Relaxed structures from a DFT study of these cases:
- a regular Si-Si bond with added 2 H near the interface of Si4O5N2 on Si(001)
- a regular Si-Si bond near the interface of Si4O5N2 on Si(001)

They can include metastable forms and reference structures, such as a clean host or a free molecule. Learned potentials proposed many of the starting structures, and made any amorphous part.

A periodic cell (H8N22O54Si154, charge +4), relaxed in r2SCAN:
238
Lattice="11.5491 0 0 0 11.5491 0 -0.5436 -0.5228 28.8671" pbc="T T T"
O 10.908 7.299 0.169
O 0.39 11.35 0.334
O 3.304 11.332 0.365
Si 10.292 11.425 0.494
Si 2.187 3.549 0.64
Si 9.29 3.849 0.552
O 5.154 6.02 0.601
Si 4.581 7.536 0.645
Si 4.951 11.274 0.617
Si 5.189 3.274 0.805
Si 9.46 7.448 0.996
Si 2.277 7.581 1.003
Si 1.839 11.352 1.133
Si 9.55 1.797 1.819
O 5.572 8.087 1.821
Si 5.473 5.232 2.039
Si 1.789 5.523 2.036
Si 9.531 9.578 1.966
Si 5.494 1.471 2.159
Si 9.378 5.516 2.229
Si 1.824 1.839 2.26
Si 5.536 9.66 2.309
Si 1.805 9.397 2.392
Si 7.589 1.72 3.275
Si 11.337 1.862 3.415
Si 11.397 5.55 3.424
Si 7.393 5.593 3.416
Si 7.613 9.656 3.408
Si 3.644 5.538 3.502
Si 11.318 9.467 3.509
Si 3.694 1.719 3.631
Si 3.67 9.556 3.742
Si 7.493 3.65 4.745
Si 7.495 7.604 4.705
Si 7.582 -0.066 4.835
Si 11.355 7.495 4.81
Si 11.354 11.446 4.796
Si 3.692 3.68 4.932
Si 11.368 3.707 4.873
Si 3.698 7.492 4.878
Si 3.642 11.432 5.062
Si 9.401 7.533 6.129
Si 9.469 -0.103 6.205
Si 1.738 3.678 6.24
Si 5.642 3.664 6.219
Si 9.408 3.698 6.169
Si 1.73 7.534 6.18
Si 5.64 7.551 6.181
Si 5.657 11.425 6.228
Si 1.658 -0.112 6.255
Si 5.635 5.622 7.548
Si 9.415 5.63 7.535
Si 1.713 9.472 7.533
Si 5.613 9.477 7.549
Si 9.442 9.475 7.506
Si 1.721 1.78 7.618
Si 5.617 1.765 7.599
Si 9.449 1.796 7.578
Si 1.74 5.626 7.574
Si 3.675 1.753 8.925
Si 7.529 1.758 8.943
Si 3.693 5.635 8.911
Si 7.526 5.633 8.938
Si 11.347 5.635 8.916
Si 3.648 9.493 8.868
Si 7.532 9.487 8.902
Si 11.351 9.484 8.894
Si 11.357 1.779 8.957
Si 3.656 7.594 10.247
Si -0.176 -0.164 10.3
Si 3.656 -0.169 10.279
Si 7.517 -0.163 10.309
Si -0.178 3.701 10.282
Si 3.677 3.681 10.256
Si 7.508 3.686 10.265
Si -0.174 7.585 10.259
Si 7.52 7.581 10.268
Si 9.428 3.647 11.6
Si 1.763 3.661 11.626
Si 5.59 3.694 11.628
Si 1.743 7.56 11.644
Si 9.455 7.607 11.609
Si 5.576 7.663 11.606
Si 1.756 -0.172 11.678
Si 5.561 -0.16 11.657
Si 9.45 -0.157 11.665
Si 9.464 5.617 12.822
Si 5.524 5.704 12.85
Si 1.751 5.589 12.949
Si 1.738 1.756 13.043
Si 5.559 1.761 13.006
Si 9.433 1.76 13.032
Si 1.802 9.46 13.065
Si 5.607 9.525 13.106
Si 9.44 9.491 13.054
Si 7.51 5.776 14.044
Si -0.228 5.425 14.223
Si 3.678 5.679 14.313
Si -0.198 1.71 14.418
Si 7.48 1.73 14.372
Si 3.663 1.817 14.421
Si -0.16 9.415 14.375
Si 3.7 9.465 14.523
Si 7.556 9.631 14.502
Si 7.311 3.859 15.287
Si -0.121 7.354 15.497
Si 7.487 7.563 15.592
Si 3.604 3.802 15.737
Si -0.198 -0.243 15.781
Si 3.738 -0.091 15.807
Si -0.289 3.61 15.815
Si 3.722 7.487 15.878
Si 7.618 -0.015 16.045
Si 9.463 7.03 16.693
Si 9.043 3.845 16.752
Si 5.607 4.434 16.807
Si 1.679 6.862 16.918
Si 1.731 0.19 16.988
Si 1.681 4.359 17.025
Si 5.753 6.786 16.96
H 1.687 1.68 17.112
Si 5.583 -0.048 17.299
N 9.274 5.434 17.43
Si 9.683 -0.055 17.451
O 8.309 2.753 17.806
O 1.276 7.806 18.25
O 5.373 10.092 18.186
H 10.958 7.826 18.324
N 5.644 1.325 18.431
O 6.033 3.941 18.351
N 9.945 7.647 18.436
O 10.294 1.105 18.513
O 1.913 3.659 18.521
O 6.271 6.955 18.515
O 9.521 10.221 18.473
Si 6.891 2.587 18.616
Si 9.723 5.937 18.966
Si 1.875 -0.179 19.288
O 11.167 5.43 19.471
O 3.411 8.631 19.487
Si 9.367 8.974 19.48
Si 4.444 9.894 19.521
N 3.56 -0.149 19.608
Si 1.821 8.332 19.693
Si 4.54 1.284 19.788
Si 7.112 7.028 19.896
Si 10.765 1.296 20.046
Si 1.994 3.136 20.027
N 7.792 8.639 19.982
N 1.182 9.942 20.049
N 1.037 1.471 20.096
O 7.384 2.298 20.121
N 8.507 5.942 20.116
N 3.497 2.519 20.555
O 1.369 7.092 20.7
O 7.549 -0.322 20.785
O 10.371 9.008 20.79
O 5.407 9.649 20.789
O 10.613 -0.036 20.918
O 10.098 2.482 20.899
Si 0.449 5.707 20.859
O 1.369 4.319 20.992
H 6.133 6.801 20.953
H 1.211 1.256 21.091
Si 7.006 9.724 21.064
Si 7.033 1.159 21.244
Si -0.086 10.164 21.21
N 5.347 1.112 21.344
Si 9.011 5.654 21.752
N 10.747 5.865 22.04
H 2.839 0.591 22.082
Si 3.894 1.623 22.09
O 8.594 4.16 22.203
Si 9.208 2.676 22.288
O 7.971 1.635 22.468
O 8.086 6.715 22.535
O 7.327 9.264 22.584
O 0.587 10.393 22.66
Si 7.221 7.822 23.331
O 5.634 7.446 23.364
O 10.165 2.461 23.554
O 3.968 2.049 23.65
Si 10.957 6.168 23.742
H 1.16 4.641 23.809
O 10.808 7.754 24.073
Si 1.021 10.903 24.184
H 7.054 4.387 24.338
N 0.858 5.463 24.316
O 3.221 8.111 24.336
O 2.528 -0.055 24.36
O 9.623 5.541 24.438
O 0.059 0.578 24.59
Si 4.698 7.526 24.688
Si 3.591 1.044 24.929
Si 10.488 1.684 24.94
N 7.835 7.756 24.924
N 0.874 9.5 25.131
N 7.096 4.96 25.169
Si 8.373 6.087 25.324
O 4.922 0.28 25.431
O 4.588 6.04 25.37
Si 10.901 8.767 25.35
O 9.788 9.93 25.421
Si 2.195 8.516 25.547
O 9.214 0.937 25.598
N 5.376 8.632 25.823
O 11.016 2.806 25.96
Si 1.345 5.563 25.976
Si 7.058 8.84 26.041
N 7.276 10.561 26.029
O 3.021 1.959 26.132
Si 5.719 5.159 26.164
O 1.799 7.092 26.215
Si 8.902 11.029 26.236
O 2.469 4.481 26.408
Si 5.943 -0.071 26.659
O 10.871 7.926 26.725
O 2.952 9.398 26.661
N 5.088 3.681 26.792
N 8.863 6.157 26.946
Si 3.397 3.295 27.005
N 0 5.266 27.019
Si 4.448 9.112 27.17
O 6.504 1.308 27.306
Si -0.403 3.626 27.34
O 6.279 6.043 27.419
Si 10.451 6.521 27.429
O 7.451 8.388 27.559
O 9.238 11.026 27.831
Si 6.077 2.762 27.913
Si 7.615 6.8 27.945
N 5.096 10.551 27.889
O 0.705 2.83 28.202
O 4.365 7.902 28.222
O 9.872 3.584 28.302
O 7.409 3.471 28.493
H 1.202 7.31 28.522
N 3.181 2.98 28.731

A periodic cell (H8N22O54Si154, charge +4), relaxed in r2SCAN:
238
Lattice="11.5491 0 0 0 11.5491 0 -0.5436 -0.5228 28.8671" pbc="T T T"
O 10.904 7.296 0.165
O 0.387 11.351 0.331
O 3.301 11.334 0.363
Si 10.288 11.426 0.487
Si 2.185 3.55 0.636
Si 9.284 3.85 0.553
O 5.157 6.022 0.602
Si 4.58 7.536 0.645
Si 4.948 11.275 0.613
Si 5.187 3.277 0.802
Si 9.456 7.446 0.992
Si 2.275 7.582 0.998
Si 1.836 11.354 1.129
Si 9.546 1.797 1.816
O 5.565 8.089 1.825
Si 5.471 5.233 2.039
Si 1.785 5.524 2.032
Si 9.527 9.579 1.961
Si 5.491 1.473 2.156
Si 9.372 5.518 2.229
Si 1.821 1.841 2.258
Si 5.532 9.663 2.309
Si 1.802 9.398 2.388
Si 7.585 1.722 3.273
Si 11.334 1.864 3.411
Si 7.389 5.597 3.418
Si 11.393 5.552 3.42
Si 7.611 9.66 3.405
Si 3.639 5.541 3.499
Si 11.314 9.47 3.504
Si 3.691 1.722 3.629
Si 3.665 9.56 3.741
Si 7.49 3.652 4.745
Si 7.492 7.609 4.704
Si 7.579 -0.063 4.833
Si 11.352 7.498 4.806
Si 11.352 11.449 4.793
Si 3.689 3.683 4.93
Si 11.366 3.709 4.87
Si 3.695 7.496 4.876
Si 3.639 11.436 5.062
Si 9.399 7.539 6.127
Si 9.467 -0.098 6.203
Si 1.735 3.682 6.238
Si 5.639 3.669 6.217
Si 9.406 3.702 6.167
Si 1.726 7.539 6.177
Si 5.637 7.557 6.179
Si 5.655 11.43 6.227
Si 1.654 -0.106 6.254
Si 5.633 5.627 7.546
Si 9.415 5.635 7.532
Si 1.71 9.477 7.531
Si 5.611 9.482 7.549
Si 9.442 9.48 7.505
Si 1.717 1.785 7.619
Si 5.615 1.77 7.599
Si 9.448 1.8 7.576
Si 1.738 5.631 7.571
Si 3.673 1.76 8.923
Si 7.529 1.765 8.942
Si 3.691 5.641 8.908
Si 7.526 5.639 8.934
Si 11.345 5.642 8.914
Si 3.645 9.5 8.866
Si 7.532 9.493 8.902
Si 11.35 9.491 8.895
Si 11.354 1.786 8.959
Si 3.654 7.6 10.243
Si -0.177 -0.157 10.302
Si 3.654 -0.164 10.277
Si 7.519 -0.156 10.309
Si -0.181 3.71 10.284
Si 3.675 3.689 10.254
Si 7.509 3.693 10.264
Si -0.175 7.591 10.259
Si 7.523 7.584 10.266
Si 1.762 3.667 11.625
Si 5.591 3.701 11.624
Si 9.426 3.66 11.605
Si 1.742 7.566 11.643
Si 9.455 7.614 11.612
Si 5.576 7.668 11.598
Si 1.756 -0.164 11.679
Si 5.56 -0.153 11.652
Si 9.449 -0.148 11.669
Si 9.465 5.629 12.834
Si 5.525 5.712 12.845
Si 1.748 5.595 12.947
Si 1.739 1.765 13.045
Si 5.557 1.768 13.002
Si 9.438 1.772 13.034
Si 1.799 9.466 13.064
Si 5.612 9.53 13.096
Si 9.44 9.498 13.058
Si 7.503 5.796 14.051
Si -0.223 5.427 14.232
Si 3.679 5.67 14.307
Si -0.193 1.716 14.426
Si 7.478 1.742 14.363
Si 3.666 1.823 14.422
Si -0.161 9.432 14.38
Si 3.707 9.473 14.509
Si 7.551 9.646 14.505
Si 7.311 3.871 15.278
Si -0.118 7.365 15.495
Si 7.483 7.583 15.61
Si 3.61 3.805 15.748
Si -0.192 -0.231 15.792
Si 3.729 -0.092 15.797
Si -0.272 3.614 15.83
Si 3.723 7.49 15.854
Si 7.628 0.005 16.038
Si 9.051 3.848 16.733
Si 9.464 7.033 16.685
Si 5.618 4.445 16.811
Si 1.687 6.85 16.902
Si 1.74 0.17 17.008
Si 5.741 6.798 16.967
H 1.72 1.668 17.065
Si 1.699 4.343 17.068
Si 5.585 -0.001 17.268
N 9.26 5.439 17.416
Si 9.682 -0.038 17.461
O 8.307 2.764 17.779
O 1.336 7.848 18.235
O 5.39 10.127 18.183
H 10.952 7.816 18.308
N 5.639 1.358 18.415
O 6.053 3.968 18.36
N 9.946 7.637 18.433
O 9.517 10.199 18.436
O 10.233 1.106 18.528
Si 6.904 2.603 18.607
O 1.97 3.709 18.565
O 6.114 7.013 18.584
Si 9.708 5.928 18.956
Si 1.839 -0.056 19.34
O 11.147 5.414 19.458
H 4.021 7.791 19.532
Si 9.383 8.977 19.468
Si 4.509 10.036 19.536
N 3.558 -0.114 19.607
O 3.462 8.592 19.567
Si 1.699 8.337 19.722
Si 4.547 1.341 19.791
N 1.048 1.461 19.945
Si 7.101 7.037 19.898
Si 10.864 1.312 20.029
Si 1.924 3.013 20.036
N 7.803 8.636 19.972
O 7.409 2.3 20.101
N 8.48 5.937 20.098
N 1.229 9.955 20.079
N 3.485 2.508 20.574
O 1.36 7.054 20.684
O 7.554 -0.326 20.764
O 10.407 9.01 20.762
O 5.424 9.638 20.786
O 10.61 -0.039 20.877
O 10.154 2.487 20.887
Si 0.428 5.636 20.855
O 1.315 4.253 20.993
H 6.141 6.825 20.979
Si 7.039 9.724 21.064
Si 7.056 1.166 21.227
Si -0.079 10.197 21.217
N 5.372 1.127 21.328
Si 8.996 5.639 21.741
N 10.731 5.862 22.028
H 2.915 0.493 22.08
Si 3.889 1.587 22.086
O 8.601 4.139 22.175
Si 9.253 2.663 22.257
O 8.015 1.617 22.441
O 8.071 6.699 22.525
O 7.341 9.255 22.58
O 0.563 10.382 22.68
Si 7.22 7.811 23.33
O 5.626 7.457 23.355
O 3.961 2.035 23.644
O 10.174 2.47 23.555
Si 10.948 6.16 23.733
H 1.116 4.603 23.817
O 10.804 7.745 24.069
Si 1.011 10.906 24.19
N 0.848 5.45 24.304
O 3.218 8.114 24.33
O 2.521 -0.064 24.372
H 7.066 4.353 24.351
O 9.613 5.533 24.427
O 0.052 0.575 24.613
Si 4.694 7.527 24.686
Si 3.586 1.04 24.923
Si 10.481 1.686 24.937
N 7.828 7.746 24.921
N 0.867 9.497 25.134
N 7.09 4.953 25.163
Si 8.369 6.077 25.322
Si 10.897 8.762 25.346
O 4.917 0.274 25.427
O 4.587 6.04 25.361
O 9.78 9.923 25.414
Si 2.188 8.514 25.543
O 9.202 0.936 25.587
N 5.373 8.629 25.821
O 10.997 2.806 25.967
Si 1.338 5.555 25.964
Si 7.055 8.836 26.039
N 7.272 10.557 26.025
O 3.021 1.954 26.131
Si 5.714 5.155 26.157
O 1.793 7.085 26.198
Si 8.899 11.028 26.227
O 2.464 4.476 26.399
Si 5.938 -0.073 26.654
O 10.864 7.923 26.722
O 2.948 9.386 26.663
N 5.084 3.68 26.788
N 8.861 6.149 26.943
Si 3.393 3.292 26.999
N -0.002 5.263 27.016
Si 4.446 9.109 27.169
O 6.498 1.305 27.303
Si -0.407 3.625 27.343
O 6.275 6.043 27.409
Si 10.448 6.517 27.425
O 7.452 8.384 27.555
O 9.238 11.027 27.822
Si 6.075 2.761 27.907
Si 7.612 6.795 27.94
N 5.093 10.549 27.886
O 0.705 2.827 28.198
O 4.37 7.9 28.223
O 9.879 3.594 28.319
O 7.411 3.468 28.483
H 1.201 7.312 28.517
N 3.18 2.982 28.728

A periodic cell (H8N22O54Si154, charge +2), relaxed in r2SCAN:
238
Lattice="11.5491 0 0 0 11.5491 0 -0.5436 -0.5228 28.8671" pbc="T T T"
O 10.909 7.303 0.169
O 3.303 11.325 0.318
O 0.396 11.352 0.294
Si 10.303 11.419 0.503
Si 9.296 3.845 0.568
O 5.148 6.025 0.584
Si 4.569 7.536 0.649
Si 4.944 11.256 0.63
Si 2.191 3.557 0.658
Si 5.193 3.283 0.831
Si 9.465 7.452 1.015
Si 2.269 7.588 1.012
Si 1.846 11.351 1.117
Si 9.558 1.79 1.809
O 5.557 8.074 1.828
Si 5.469 5.24 2.032
Si 1.788 5.526 2.019
Si 9.548 9.585 1.963
Si 5.483 1.457 2.138
Si 1.833 1.825 2.231
Si 9.378 5.515 2.229
Si 5.532 9.662 2.284
Si 1.814 9.422 2.374
Si 7.581 1.72 3.261
Si 11.349 1.859 3.409
Si 7.386 5.604 3.413
Si 11.401 5.559 3.427
Si 7.612 9.654 3.389
Si 3.645 5.56 3.5
Si 11.336 9.455 3.512
Si 3.692 1.724 3.629
Si 3.684 9.564 3.734
Si 7.491 3.649 4.729
Si 7.492 7.61 4.699
Si 7.577 -0.065 4.816
Si 11.35 7.498 4.809
Si 11.357 11.448 4.78
Si 3.693 3.687 4.91
Si 11.373 3.702 4.857
Si 3.692 7.512 4.868
Si 3.635 11.446 5.047
Si 9.4 7.532 6.13
Si 1.661 -0.114 6.25
Si 9.471 -0.106 6.189
Si 1.741 3.683 6.231
Si 5.637 3.671 6.209
Si 9.407 3.7 6.157
Si 1.73 7.534 6.181
Si 5.634 7.555 6.177
Si 5.651 11.426 6.216
Si 5.641 5.626 7.543
Si 9.41 5.629 7.533
Si 1.702 9.474 7.529
Si 5.609 9.481 7.543
Si 9.436 9.477 7.503
Si 1.718 1.782 7.608
Si 5.618 1.767 7.587
Si 9.446 1.794 7.565
Si 1.739 5.628 7.571
Si 3.674 1.755 8.917
Si 7.527 1.76 8.937
Si 3.692 5.633 8.908
Si 7.524 5.63 8.941
Si 11.346 5.631 8.915
Si 3.641 9.496 8.863
Si 7.528 9.489 8.9
Si 11.349 9.484 8.894
Si 11.357 1.781 8.951
Si 3.654 7.596 10.245
Si -0.184 -0.162 10.3
Si 3.651 -0.168 10.276
Si 7.513 -0.161 10.31
Si -0.184 3.699 10.284
Si 3.679 3.68 10.256
Si 7.509 3.683 10.269
Si -0.182 7.585 10.261
Si 7.519 7.583 10.27
Si 9.426 3.645 11.605
Si 1.762 3.66 11.624
Si 5.59 3.69 11.63
Si 1.739 7.558 11.641
Si 9.452 7.605 11.613
Si 5.574 7.662 11.605
Si 1.753 -0.17 11.675
Si 5.556 -0.159 11.656
Si 9.445 -0.156 11.668
Si 9.463 5.616 12.828
Si 5.526 5.702 12.852
Si 1.735 1.757 13.045
Si 5.556 1.758 13.011
Si 9.428 1.76 13.04
Si 1.75 5.588 12.951
Si 1.798 9.46 13.063
Si 5.603 9.525 13.107
Si 9.437 9.491 13.057
Si 7.51 5.772 14.047
Si -0.229 5.425 14.224
Si 3.679 5.677 14.312
Si -0.2 1.711 14.42
Si 7.475 1.728 14.377
Si 3.66 1.816 14.423
Si -0.163 9.415 14.374
Si 3.697 9.463 14.522
Si 7.553 9.628 14.504
Si 7.306 3.857 15.294
Si -0.123 7.355 15.499
Si 7.483 7.561 15.596
Si 3.6 3.801 15.741
Si -0.202 -0.243 15.784
Si 3.737 -0.093 15.808
Si -0.292 3.609 15.819
Si 3.72 7.485 15.879
Si 7.616 -0.018 16.049
Si 9.46 7.029 16.689
Si 9.042 3.844 16.752
Si 5.601 4.432 16.811
Si 1.679 6.859 16.915
Si 1.729 0.188 16.987
Si 1.676 4.359 17.023
Si 5.75 6.782 16.96
H 1.692 1.676 17.133
Si 5.583 -0.051 17.297
Si 9.679 -0.056 17.45
N 9.273 5.434 17.435
O 8.309 2.757 17.819
O 5.372 10.092 18.194
O 1.278 7.803 18.255
H 10.96 7.826 18.324
N 5.642 1.322 18.436
O 6.027 3.94 18.362
N 9.948 7.647 18.443
O 10.291 1.105 18.519
O 1.912 3.663 18.528
O 6.27 6.953 18.521
O 9.526 10.224 18.484
Si 6.888 2.587 18.618
Si 9.725 5.938 18.966
Si 1.874 -0.184 19.284
O 11.167 5.428 19.477
O 3.411 8.63 19.498
Si 9.371 8.973 19.483
Si 4.444 9.894 19.526
N 3.557 -0.152 19.617
Si 1.819 8.33 19.695
Si 4.538 1.282 19.79
Si 7.115 7.026 19.897
Si 10.764 1.296 20.048
Si 1.993 3.135 20.029
N 7.795 8.639 19.985
N 1.035 1.474 20.1
O 7.379 2.298 20.125
N 8.51 5.941 20.119
N 1.181 9.939 20.052
N 3.495 2.517 20.559
O 1.37 7.09 20.706
O 7.547 -0.323 20.789
O 10.372 9.009 20.798
O 5.408 9.647 20.793
O 10.614 -0.037 20.922
O 10.096 2.479 20.905
Si 0.448 5.706 20.865
O 1.37 4.318 20.998
H 6.137 6.8 20.956
H 1.21 1.255 21.095
Si 7.007 9.721 21.067
Si 7.03 1.158 21.246
Si -0.083 10.165 21.215
N 5.345 1.109 21.347
Si 9.012 5.656 21.757
N 10.747 5.865 22.044
H 2.838 0.589 22.084
Si 3.892 1.621 22.095
O 8.594 4.16 22.203
Si 9.207 2.675 22.296
O 7.967 1.635 22.471
O 8.085 6.719 22.53
O 7.329 9.264 22.586
O 0.594 10.402 22.661
Si 7.222 7.821 23.339
O 5.636 7.445 23.363
O 3.968 2.052 23.649
O 10.162 2.459 23.561
Si 10.958 6.169 23.75
H 1.132 4.616 23.826
O 10.814 7.757 24.07
Si 1.025 10.908 24.192
H 7.064 4.38 24.345
N 0.858 5.459 24.316
O 3.226 8.105 24.328
O 2.53 -0.046 24.361
O 9.617 5.545 24.432
O 0.06 0.583 24.59
Si 4.703 7.521 24.694
Si 3.596 1.051 24.941
N 7.838 7.757 24.925
Si 10.488 1.685 24.954
N 0.878 9.499 25.126
N 7.098 4.962 25.169
Si 8.373 6.088 25.335
O 4.928 0.283 25.425
O 4.595 6.034 25.366
Si 10.904 8.768 25.353
O 9.793 9.934 25.416
Si 2.202 8.514 25.543
O 9.214 0.932 25.598
N 5.377 8.628 25.822
O 11.013 2.812 25.965
Si 1.348 5.558 25.982
Si 7.056 8.841 26.047
N 7.275 10.562 26.021
O 3.023 1.969 26.132
Si 5.722 5.152 26.174
O 1.799 7.091 26.201
Si 8.901 11.024 26.247
O 2.476 4.48 26.399
O 2.961 9.399 26.645
Si 5.94 -0.072 26.669
O 10.875 7.923 26.72
N 5.093 3.678 26.796
N 8.869 6.161 26.949
Si 3.401 3.3 27.029
N 0.001 5.266 27.016
Si 4.452 9.111 27.178
O 6.499 1.31 27.303
Si -0.394 3.625 27.357
O 6.29 6.05 27.41
Si 10.456 6.521 27.438
O 7.458 8.388 27.558
O 9.231 11.016 27.832
Si 6.079 2.762 27.936
N 5.102 10.546 27.884
Si 7.622 6.801 27.96
O 0.725 2.833 28.194
O 4.362 7.89 28.212
O 9.881 3.591 28.311
O 7.427 3.466 28.48
H 1.207 7.31 28.523
N 3.187 2.988 28.735

A periodic cell (H8N22O54Si154, charge +2), relaxed in r2SCAN:
238
Lattice="11.5491 0 0 0 11.5491 0 -0.5436 -0.5228 28.8671" pbc="T T T"
O 10.915 7.298 0.168
O 3.311 11.326 0.321
O 0.404 11.353 0.297
Si 10.31 11.422 0.497
Si 9.3 3.846 0.574
O 5.161 6.025 0.592
Si 4.951 11.252 0.632
Si 2.199 3.558 0.661
Si 4.578 7.534 0.654
Si 5.203 3.285 0.835
Si 9.47 7.45 1.01
Si 2.277 7.589 1.011
Si 1.853 11.353 1.118
Si 9.563 1.791 1.809
O 5.556 8.072 1.842
Si 5.477 5.24 2.039
Si 1.792 5.529 2.02
Si 9.553 9.586 1.957
Si 5.489 1.457 2.14
Si 1.84 1.826 2.234
Si 9.38 5.518 2.233
Si 5.535 9.663 2.29
Si 1.821 9.424 2.375
Si 7.587 1.723 3.262
Si 11.354 1.862 3.409
Si 7.391 5.609 3.419
Si 11.406 5.563 3.427
Si 7.619 9.657 3.388
Si 3.649 5.564 3.502
Si 11.34 9.459 3.509
Si 3.699 1.726 3.631
Si 3.688 9.569 3.739
Si 7.497 3.652 4.731
Si 7.498 7.616 4.701
Si 7.583 -0.062 4.817
Si 11.355 7.504 4.808
Si 11.363 11.452 4.779
Si 3.699 3.691 4.912
Si 11.379 3.707 4.856
Si 3.697 7.516 4.871
Si 3.64 11.45 5.051
Si 9.406 7.538 6.131
Si 9.477 -0.1 6.189
Si 1.745 3.688 6.232
Si 5.643 3.677 6.211
Si 9.414 3.706 6.157
Si 1.734 7.539 6.182
Si 5.639 7.561 6.18
Si 5.658 11.431 6.219
Si 1.665 -0.108 6.251
Si 5.647 5.632 7.545
Si 9.416 5.635 7.533
Si 1.706 9.48 7.53
Si 5.616 9.486 7.548
Si 9.442 9.484 7.502
Si 1.722 1.788 7.609
Si 5.624 1.773 7.589
Si 9.453 1.8 7.566
Si 1.743 5.634 7.571
Si 3.679 1.762 8.917
Si 7.534 1.769 8.938
Si 3.697 5.641 8.907
Si 7.532 5.637 8.941
Si 11.351 5.639 8.916
Si 3.645 9.504 8.864
Si 7.538 9.496 8.903
Si 11.353 9.492 8.896
Si 11.362 1.788 8.953
Si 3.659 7.604 10.245
Si -0.181 -0.154 10.302
Si 3.655 -0.16 10.276
Si 7.52 -0.151 10.311
Si -0.18 3.707 10.287
Si 3.685 3.689 10.256
Si 7.518 3.693 10.271
Si -0.178 7.593 10.262
Si 7.532 7.588 10.272
Si 1.767 3.668 11.625
Si 5.597 3.7 11.629
Si 9.433 3.651 11.612
Si 1.742 7.571 11.641
Si 9.462 7.612 11.623
Si 5.582 7.677 11.598
Si 1.756 -0.163 11.674
Si 5.562 -0.15 11.652
Si 9.451 -0.146 11.673
Si 9.475 5.618 12.84
Si 5.543 5.719 12.842
Si 1.757 5.599 12.948
Si 1.735 1.765 13.044
Si 5.562 1.768 13.007
Si 9.432 1.769 13.05
Si 1.8 9.47 13.066
Si 5.612 9.536 13.103
Si 9.439 9.503 13.063
Si 7.518 5.789 14.052
Si -0.21 5.433 14.243
Si 3.693 5.715 14.297
Si -0.192 1.699 14.43
Si 7.475 1.725 14.382
Si 3.663 1.808 14.412
Si -0.161 9.441 14.378
Si 3.707 9.486 14.515
Si 7.554 9.647 14.508
Si 7.305 3.862 15.278
Si -0.131 7.378 15.497
Si 7.491 7.58 15.6
Si 3.611 3.817 15.691
Si -0.194 -0.237 15.812
Si 3.731 -0.085 15.814
Si 11.235 3.592 15.836
Si 3.737 7.513 15.877
Si 7.614 -0.01 16.064
Si 9.462 7.049 16.706
Si 9.019 3.861 16.763
Si 5.606 4.451 16.796
Si 1.674 4.433 16.923
Si 1.681 6.93 16.905
Si 1.741 0.181 17.02
Si 5.759 6.8 16.966
H 1.712 1.681 17.077
Si 5.572 -0.048 17.306
N 9.265 5.449 17.432
Si 9.672 -0.044 17.473
O 8.272 2.791 17.819
O 5.353 10.089 18.187
O 1.27 7.834 18.255
H 10.966 7.826 18.34
O 5.971 3.932 18.357
O 10.222 1.114 18.536
N 5.634 1.319 18.456
H 3.245 3.837 18.532
O 6.273 6.942 18.526
N 9.954 7.646 18.456
O 9.515 10.206 18.463
Si 6.864 2.592 18.632
O 2.276 3.733 18.581
Si 9.725 5.936 18.97
Si 1.848 -0.09 19.346
O 11.172 5.412 19.453
O 3.403 8.626 19.503
Si 9.377 8.981 19.495
Si 4.425 9.898 19.527
N 3.555 -0.148 19.631
Si 1.807 8.358 19.708
Si 4.556 1.25 19.836
N 1.041 1.492 19.927
Si 7.122 7.023 19.905
Si 10.85 1.324 20.033
N 7.799 8.63 19.986
O 7.375 2.314 20.131
N 8.51 5.929 20.12
N 1.183 9.967 20.067
Si 1.943 2.959 20.151
N 3.513 2.48 20.619
O 1.369 7.07 20.681
O 7.562 -0.334 20.766
Si 0.448 5.683 20.849
O 10.373 9.035 20.804
O 5.409 9.645 20.781
O 10.62 -0.008 20.904
O 10.152 2.509 20.889
O 1.323 4.258 20.954
H 6.139 6.792 20.957
Si 7.007 9.72 21.059
Si 7.068 1.15 21.245
Si -0.083 10.205 21.223
N 5.387 1.089 21.376
Si 9.016 5.642 21.759
N 10.754 5.858 22.034
H 2.924 0.484 22.116
Si 3.92 1.557 22.137
O 8.611 4.144 22.201
Si 9.263 2.668 22.274
O 8.034 1.612 22.448
O 8.088 6.712 22.524
O 7.326 9.26 22.58
O 0.569 10.397 22.686
Si 7.227 7.817 23.333
O 5.641 7.439 23.363
O 10.196 2.467 23.559
O 3.979 2.034 23.678
Si 10.967 6.164 23.742
H 1.075 4.56 23.86
O 10.829 7.749 24.069
Si 1.022 10.908 24.2
H 7.075 4.367 24.347
N 0.861 5.442 24.311
O 3.234 8.106 24.331
O 2.531 -0.058 24.388
O 9.621 5.542 24.421
O 0.068 0.582 24.625
Si 4.709 7.518 24.695
N 7.846 7.753 24.919
Si 3.596 1.036 24.963
Si 10.493 1.687 24.954
N 0.884 9.496 25.137
N 7.103 4.958 25.165
Si 8.38 6.083 25.328
O 4.93 0.268 25.443
O 4.6 6.031 25.368
Si 10.912 8.764 25.352
O 9.798 9.927 25.414
Si 2.208 8.512 25.545
O 9.212 0.931 25.585
N 5.387 8.622 25.825
O 11.003 2.812 25.977
Si 1.353 5.551 25.977
Si 7.067 8.837 26.044
N 7.283 10.557 26.024
O 3.029 1.956 26.156
Si 5.729 5.147 26.171
O 1.803 7.083 26.191
Si 8.91 11.025 26.239
O 2.482 4.473 26.397
Si 5.95 -0.079 26.678
O 10.878 7.919 26.72
O 2.97 9.385 26.657
N 5.1 3.674 26.798
N 8.877 6.153 26.943
Si 3.407 3.297 27.034
N 0.011 5.263 27.02
Si 4.464 9.103 27.182
O 6.505 1.304 27.313
Si -0.388 3.624 27.364
O 6.297 6.044 27.409
Si 10.463 6.516 27.435
O 7.471 8.382 27.553
O 9.245 11.024 27.825
Si 6.087 2.759 27.937
N 5.114 10.537 27.893
Si 7.631 6.794 27.954
O 0.734 2.83 28.197
O 4.381 7.885 28.219
O 9.897 3.6 28.332
O 7.438 3.463 28.477
H 1.214 7.313 28.523
N 3.196 2.995 28.743
